Relaxed surfaces of BeTeBi2Cs6 (R-3m)

Miller indices refer to the conventional cell with roughly a = 6.4 Å, c = 45.4 Å. A slab's termination, or an adsorbate's site, needn't be the most stable one. Unless it was free, the lattice is the bulk crystal's, which may come from another functional.

A (0001) slab (1 Be, 2 Bi, 6 Cs and 1 Te atoms), relaxed in r2SCAN+rVV10 with the first 3 atoms held:
10
Lattice="6.4123 0 0 -3.2061 5.5532 0 0 0 28.7974" pbc="T T F"
Cs 3.206 1.851 13.233
Bi 0 3.702 14.585
Cs 0 0 16.074
Cs 0 0 8.28
Te 3.206 1.851 9.421
Cs 0 3.702 10.72
Be 0 3.702 16.926
Cs 3.206 1.851 17.711
Bi 0 3.702 19.269
Cs 0 0 20.636

A (01-12) slab (3 Be, 6 Bi, 18 Cs and 3 Te atoms), relaxed in r2SCAN+rVV10:
30
Lattice="6.4123 0 0 0 15.4005 0 0 0 31.1614" pbc="T T F"
Cs 0 13.489 8.07
Cs 3.206 7.991 8.947
Cs 0 2.804 9.114
Bi 3.206 11.737 9.669
Be 3.206 14.058 10.023
Te 0 6.346 10.34
Bi 3.206 0.963 10.459
Cs 0 10.03 11.245
Cs 3.206 4.651 11.749
Cs 0 14.486 12.059
Cs 3.206 12.34 13.592
Cs 0 6.704 14.169
Cs 3.206 1.369 14.507
Bi 0 10.434 15.167
Te 3.206 5.03 15.581
Be 0 12.731 15.581
Bi 0 15.027 15.994
Cs 3.206 8.692 16.654
Cs 0 3.357 16.993
Cs 3.206 13.121 17.569
Cs 0 10.975 19.103
Cs 3.206 5.41 19.412
Cs 0 0.031 19.917
Bi 3.206 9.098 20.702
Te 0 3.715 20.822
Be 3.206 11.403 21.138
Bi 3.206 13.724 21.492
Cs 0 7.256 22.048
Cs 3.206 2.07 22.215
Cs 0 11.973 23.092

A (01-15) slab (3 Be, 6 Bi, 18 Cs and 3 Te atoms), relaxed in r2SCAN+rVV10 with the first 14 atoms held:
30
Lattice="6.4123 0 0 3.2061 17.5821 0 0 0 31.1161" pbc="T T F"
Bi 6.412 4.952 12.693
Cs 6.412 12.338 12.912
Cs 3.206 2.712 13.483
Te 3.206 10.296 13.824
Cs 6.412 0.297 14.165
Cs 6.412 8.253 14.737
Bi 6.412 15.639 14.956
Cs 3.206 13.516 15.818
Be 3.206 0.043 16.185
Cs 6.412 4.152 16.552
Bi 3.206 2.029 17.415
Cs 3.206 9.414 17.633
Cs 3.206 17.371 18.205
Te 6.412 7.372 18.546
Cs 3.206 15.233 8.282
Cs 3.206 3.071 9.259
Te 6.412 13.251 9.268
Cs 3.206 11.38 10.04
Bi 6.412 0.98 10.205
Cs 6.412 16.469 11.154
Be 6.412 3.012 11.369
Cs 3.206 7.013 11.915
Cs 6.412 14.806 18.896
Cs 3.206 5.452 19.234
Bi 3.206 12.527 19.784
Cs 6.412 10.441 20.683
Be 3.206 14.564 20.954
Cs 3.206 1.139 21.367
Bi 3.206 16.643 22.042
Cs 6.412 14.503 23.048

A (0 1 -1 11) slab (4 Be, 8 Bi, 24 Cs and 4 Te atoms), relaxed in r2SCAN+rVV10 with the first 11 atoms held:
40
Lattice="6.4123 0 0 3.2061 25.26 0 0 0 30.0046" pbc="T T F"
Be 6.412 2.878 13.359
Cs 3.206 19.988 14.769
Bi 6.412 22.28 14.763
Cs 3.206 15.506 14.919
Cs 3.206 24.653 14.867
Te 6.412 13.27 15.002
Cs 3.206 1.887 15.137
Cs 3.206 11.035 15.085
Bi 6.412 4.261 15.242
Cs 3.206 6.553 15.236
Be 6.412 23.662 16.646
Cs 6.412 8.149 7.997
Cs 6.412 3.56 8.15
Bi 3.206 5.858 8.31
Be 3.206 7.428 10.053
Cs 6.412 24.561 11.414
Bi 6.412 1.477 11.484
Cs 3.206 3.935 11.694
Cs 6.412 6.39 11.8
Cs 6.412 15.562 11.842
Te 3.206 17.643 11.843
Cs 6.412 19.736 11.803
Bi 3.206 8.839 11.938
Cs 6.412 10.962 11.955
Cs 6.412 15.56 18.032
Cs 6.412 10.927 18.132
Bi 3.206 17.69 18.073
Cs 6.412 6.681 18.18
Cs 6.412 20.14 18.194
Te 3.206 8.927 18.252
Cs 3.206 22.625 18.368
Cs 6.412 2.071 18.469
Bi 6.412 25.013 18.558
Be 3.206 19.09 19.963
Cs 3.206 2.558 21.348
Te 6.412 4.605 21.264
Cs 3.206 6.786 21.4
Bi 3.206 20.626 21.733
Cs 6.412 22.847 21.907
Cs 6.412 18.303 21.967
